Relaxed structures: I41/amd ZrSiO4(100) on P212121 KAs(010)

2 cells of ZrSiO4(100) on 1 of KAs(010), with [010] along [100]; the film is strained by −3.1% and −3.6% in the plane and +2.1% along its normal. The learned potential PET-MAD placed the film on the substrate, for up to three pairs of terminations. DFT then relaxed up to 6 Å on each side of the interface, with the rest of the substrate held and the rest of the film rigid, and the same atoms of each slab alone.

The interface (28 As, 28 K, 96 O, 24 Si and 24 Zr atoms), relaxed in r2SCAN+rVV10:
200
Lattice="6.4013 0 0 0 11.5512 0 0 0 60.48" pbc="T T F"
K 2.817 6.358 7.474
As 5.964 6.068 8.542
K 4.529 3.194 9.265
As 1.2 4.399 9.446
As 4.38 7.05 10.246
K 1.091 8.1 10.549
K 3.877 10.559 10.738
As 2.77 5.354 11.093
As 0.612 11.141 11.79
K 5.857 4.801 12.23
K 2.106 2.407 12.335
As 5.311 1.273 12.579
As 2.104 10.235 13.548
K 5.315 9.074 13.722
K 2.58 6.736 14.018
As 3.795 0.377 14.318
As 5.807 6.153 15.156
K 0.62 0.961 15.456
K 4.287 3.298 15.752
As 1.091 4.461 15.911
As 4.292 7.09 16.879
K 1.087 8.253 17.038
K 3.821 10.59 17.334
As 2.607 5.398 17.634
As 0.594 11.174 18.473
K 5.781 4.815 18.773
K 2.114 2.477 19.069
As 5.31 1.314 19.228
As 2.109 10.237 20.196
K 5.315 9.074 20.355
K 2.58 6.736 20.651
As 3.795 0.377 20.951
As 5.807 6.153 21.79
K 0.62 0.961 22.089
K 4.287 3.298 22.385
As 1.091 4.461 22.545
As 4.292 7.09 23.512
K 1.087 8.253 23.672
K 3.821 10.59 23.968
As 2.607 5.398 24.268
As 0.594 11.174 25.106
K 5.781 4.815 25.406
K 2.077 2.461 25.568
As 5.291 1.341 25.819
As 2.108 10.333 26.86
K 5.324 9.233 27.18
K 2.499 6.936 27.429
As 3.782 0.487 27.596
K 4.088 3.561 28.581
As 5.697 6.364 28.624
K 0.635 1.073 28.664
As 0.937 4.525 29.003
As 4.135 6.852 30.519
As 2.443 5.066 30.93
K 1.031 8.168 30.923
K 5.716 4.248 31.73
O 0.759 8.822 33.594
O 0.808 3.027 33.672
O 3.943 3.999 33.662
O 3.999 9.823 33.651
O 5.115 1.723 34.624
O 6.042 5.312 34.598
O 1.92 11.113 34.617
O 2.825 7.528 34.68
Si 3.987 8.659 34.739
Si 0.776 9.957 34.715
Si 3.971 2.87 34.782
Si 0.795 4.181 34.78
O 5.169 7.556 34.828
O 6.002 11.073 34.793
O 2.79 1.768 34.882
O 1.97 5.274 34.945
Zr 3.994 5.688 34.879
Zr 0.8 7.153 34.892
Zr 3.956 11.441 34.939
Zr 0.751 1.381 34.953
O 0.675 3.265 36.126
O 4.074 3.789 36.12
O 0.838 9.057 36.076
O 3.923 9.57 36.106
O 3.99 0.311 36.994
O 0.767 0.974 36.993
O 3.989 6.091 36.975
O 0.743 6.761 36.98
Si 3.971 1.333 38.233
O 2.773 2.391 38.204
Zr 0.767 2.851 38.231
Zr 3.977 4.23 38.212
O 1.968 4.684 38.202
Si 0.771 5.745 38.225
Si 3.975 7.102 38.221
O 2.774 8.159 38.225
O 5.167 8.17 38.228
Zr 0.772 8.62 38.204
Zr 3.97 9.995 38.222
O 1.969 10.457 38.229
O 5.976 10.452 38.219
Si 0.77 11.511 38.237
O 5.17 2.387 38.251
O 5.978 4.683 38.256
O 3.968 0.333 39.471
O 0.776 0.966 39.469
O 3.968 6.109 39.471
O 0.776 6.741 39.469
O 0.771 3.219 40.345
O 3.971 3.854 40.344
O 0.771 8.995 40.345
O 3.971 9.629 40.344
Zr 0.77 1.355 41.593
O 2.777 1.786 41.596
O 5.163 1.789 41.589
Si 3.97 2.853 41.592
Si 0.772 4.221 41.592
O 1.966 5.286 41.594
O 5.981 5.286 41.59
Zr 3.973 5.717 41.593
Zr 0.77 7.131 41.593
O 2.777 7.561 41.596
O 5.163 7.565 41.589
Si 3.97 8.628 41.592
Si 0.772 9.996 41.592
O 1.966 11.062 41.594
O 5.981 11.061 41.59
Zr 3.973 11.493 41.593
O 0.767 3.221 42.841
O 3.977 3.854 42.84
O 0.767 8.996 42.841
O 3.977 9.629 42.84
O 3.972 0.331 43.715
O 0.77 0.966 43.715
O 3.972 6.107 43.715
O 0.77 6.742 43.715
Si 3.973 1.333 44.963
O 2.781 2.398 44.96
O 5.166 2.399 44.964
Zr 0.772 2.829 44.963
Zr 3.97 4.243 44.963
O 1.963 4.677 44.959
O 5.978 4.673 44.967
Si 0.77 5.74 44.962
Si 3.973 7.108 44.963
O 2.781 8.174 44.96
O 5.166 8.174 44.964
Zr 0.772 8.605 44.963
Zr 3.97 10.018 44.963
O 5.978 10.449 44.967
O 1.963 10.453 44.959
Si 0.77 11.516 44.962
O 3.968 0.333 46.211
O 0.776 0.966 46.21
O 3.968 6.109 46.211
O 0.776 6.741 46.21
O 0.771 3.219 47.086
O 3.971 3.854 47.085
O 0.771 8.995 47.086
O 3.971 9.629 47.085
Zr 0.771 1.337 48.34
O 2.774 1.797 48.332
O 5.169 1.796 48.325
Si 3.972 2.854 48.325
Si 0.77 4.218 48.325
O 1.968 5.277 48.329
O 5.975 5.278 48.325
Zr 3.972 5.735 48.342
Zr 0.771 7.113 48.34
O 2.774 7.572 48.332
O 5.169 7.571 48.325
Si 3.972 8.63 48.325
Si 0.77 9.994 48.325
O 1.968 11.052 48.329
O 5.975 11.054 48.325
Zr 3.972 11.511 48.342
O 0.768 3.204 49.568
O 3.973 3.87 49.567
O 0.768 8.979 49.568
O 3.973 9.646 49.567
O 3.976 0.394 50.446
O 0.766 0.902 50.444
O 3.976 6.17 50.446
O 0.766 6.678 50.444
Zr 0.77 2.784 51.627
Zr 3.972 4.283 51.628
Zr 0.77 8.559 51.627
Zr 3.972 10.059 51.628
Si 0.771 0.002 51.817
Si 3.971 1.291 51.821
O 2.806 2.423 51.825
O 5.135 2.424 51.834
O 1.936 4.647 51.82
O 6.007 4.647 51.829
Si 0.771 5.778 51.817
Si 3.971 7.067 51.821
O 2.806 8.199 51.825
O 5.135 8.199 51.834
O 1.936 10.423 51.82
O 6.007 10.422 51.829
O 3.969 0.135 52.91
O 0.773 1.157 52.909
O 3.969 5.911 52.91
O 0.773 6.933 52.909

The strained slab of I41/amd ZrSiO4(100) alone (96 O, 24 Si and 24 Zr atoms), relaxed in r2SCAN+rVV10:
144
Lattice="6.4013 0 0 0 11.5512 0 0 0 33.6" pbc="T T F"
O 0.745 3.058 7.172
O 3.908 4.086 7.172
O 0.709 8.833 7.172
O 3.944 9.862 7.172
O 5.082 1.785 8.2
O 5.971 5.36 8.198
O 2.77 7.56 8.202
O 1.882 11.135 8.201
O 2.758 1.8 8.299
Si 3.926 2.924 8.258
Si 0.726 4.22 8.257
O 1.895 5.345 8.298
O 5.095 7.575 8.297
Si 3.927 8.7 8.258
Si 0.725 9.996 8.257
O 5.958 11.121 8.295
Zr 0.718 1.431 8.447
Zr 3.934 5.713 8.448
Zr 0.733 7.207 8.447
Zr 3.919 11.489 8.448
O 0.69 3.322 9.629
O 3.963 3.822 9.63
O 0.759 9.098 9.629
O 3.893 9.598 9.63
O 3.931 0.348 10.51
O 0.728 1.021 10.509
O 3.924 6.124 10.51
O 0.721 6.797 10.509
O 2.729 2.427 11.739
Zr 0.725 2.887 11.738
Zr 3.928 4.258 11.738
O 1.923 4.718 11.74
O 5.124 8.201 11.744
Zr 0.727 8.662 11.738
Zr 3.925 10.034 11.738
O 5.93 10.495 11.745
Si 0.726 0.003 11.752
Si 3.926 1.366 11.752
O 5.124 2.424 11.757
O 5.929 4.722 11.757
Si 0.727 5.779 11.752
Si 3.926 7.142 11.752
O 2.729 8.2 11.752
O 1.924 10.496 11.752
O 3.922 0.369 12.993
O 0.731 1.002 12.991
O 3.922 6.144 12.993
O 0.731 6.777 12.991
O 0.725 3.255 13.867
O 3.925 3.89 13.866
O 0.725 9.031 13.867
O 3.925 9.665 13.866
Zr 0.724 1.391 15.115
O 2.732 1.822 15.118
O 5.118 1.825 15.111
Si 3.925 2.888 15.114
Si 0.727 4.256 15.115
O 1.92 5.322 15.116
O 5.936 5.322 15.112
Zr 3.927 5.753 15.115
Zr 0.724 7.167 15.115
O 2.732 7.597 15.118
O 5.118 7.601 15.111
Si 3.925 8.664 15.114
Si 0.727 10.032 15.115
O 1.92 11.098 15.116
O 5.936 11.097 15.112
Zr 3.927 11.528 15.115
O 0.722 3.257 16.363
O 3.932 3.889 16.362
O 0.722 9.032 16.363
O 3.932 9.665 16.362
O 3.926 0.367 17.237
O 0.725 1.002 17.237
O 3.926 6.143 17.237
O 0.725 6.777 17.237
Si 0.724 0.001 18.484
Si 3.927 1.369 18.485
O 2.735 2.434 18.483
O 5.121 2.434 18.486
Zr 0.727 2.865 18.485
Zr 3.925 4.279 18.485
O 1.917 4.713 18.481
O 5.932 4.709 18.489
Si 0.724 5.776 18.484
Si 3.927 7.144 18.485
O 2.735 8.21 18.483
O 5.121 8.21 18.486
Zr 0.727 8.641 18.485
Zr 3.925 10.054 18.485
O 1.917 10.489 18.481
O 5.932 10.485 18.489
O 3.922 0.369 19.733
O 0.731 1.002 19.732
O 3.922 6.144 19.733
O 0.731 6.777 19.732
O 0.725 3.255 20.608
O 3.925 3.89 20.607
O 0.725 9.031 20.608
O 3.925 9.665 20.607
O 5.123 1.832 21.847
Si 3.927 2.89 21.847
Si 0.725 4.254 21.848
O 5.929 5.314 21.847
O 5.123 7.607 21.847
Si 3.927 8.666 21.847
Si 0.725 10.03 21.848
O 5.929 11.089 21.847
Zr 0.725 1.373 21.862
O 2.729 1.833 21.854
O 1.922 5.313 21.851
Zr 3.926 5.771 21.864
Zr 0.725 7.149 21.862
O 2.729 7.608 21.854
O 1.922 11.088 21.851
Zr 3.926 11.547 21.864
O 0.723 3.24 23.09
O 3.927 3.906 23.089
O 0.723 9.015 23.09
O 3.927 9.681 23.089
O 3.931 0.43 23.968
O 0.721 0.938 23.966
O 3.931 6.205 23.968
O 0.721 6.714 23.966
Zr 0.725 2.819 25.149
Zr 0.725 8.595 25.149
Zr 3.926 4.319 25.15
Zr 3.926 10.095 25.15
Si 0.726 0.038 25.339
Si 3.925 1.327 25.343
O 2.761 2.459 25.347
O 1.891 4.683 25.342
Si 0.726 5.813 25.339
Si 3.925 7.103 25.343
O 2.761 8.235 25.347
O 1.891 10.459 25.342
O 5.09 2.46 25.356
O 5.962 4.683 25.352
O 5.09 8.235 25.356
O 5.962 10.458 25.352
O 3.923 0.171 26.432
O 0.727 1.193 26.431
O 3.923 5.947 26.432
O 0.727 6.968 26.431
